Relaxed crystal structures

Hf32C16N (R-3m), no spin, relaxed in r2SCAN:
{"group": "R-3m", "cell": {"a": 13.123, "c": 15.753}, "sites": [["N", "3a", 0, 0, 0], ["Hf", "6c", 0, 0, 0.2481], ["Hf", "18h", 0.2502, 0.7498, 0.2456], ["Hf", "18h", 0.4994, 0.5006, 0.2446], ["Hf", "18h", 0.7472, 0.2528, 0.2464], ["Hf", "36i", 0.2507, 0.0008, 0.2456], ["C", "3b", 0, 0, 0.5], ["C", "9d", 0.5, 0, 0.5], ["C", "18h", 0.2501, 0.7499, 0.4993], ["C", "18g", 0.2505, 0, 0.5]]}

Hf2C (P-3m1), relaxed in LDA:
{"group": "P-3m1", "cell": {"a": 3.22, "c": 5.224}, "sites": [["Hf", "2d", "1/3", "2/3", 0.2389], ["C", "1a", 0, 0, 0]]}

Hf2C (R-3m), no spin, relaxed in r2SCAN:
{"group": "R-3m", "cell": {"a": 3.287, "c": 15.724}, "sites": [["Hf", "6c", 0, 0, 0.2454], ["C", "3b", 0, 0, 0.5]]}

Hf32C16O (R-3m), no spin, relaxed in r2SCAN:
{"group": "R-3m", "cell": {"a": 13.122, "c": 15.733}, "sites": [["O", "3a", 0, 0, 0], ["Hf", "6c", 0, 0, 0.2479], ["Hf", "18h", 0.2501, 0.7499, 0.2456], ["Hf", "18h", 0.4996, 0.5004, 0.2453], ["Hf", "18h", 0.7488, 0.2512, 0.2455], ["Hf", "36i", 0.2504, 0.0005, 0.2456], ["C", "3b", 0, 0, 0.5], ["C", "9d", 0.5, 0, 0.5], ["C", "18h", 0.2503, 0.7497, 0.5], ["C", "18g", 0.2503, 0, 0.5]]}
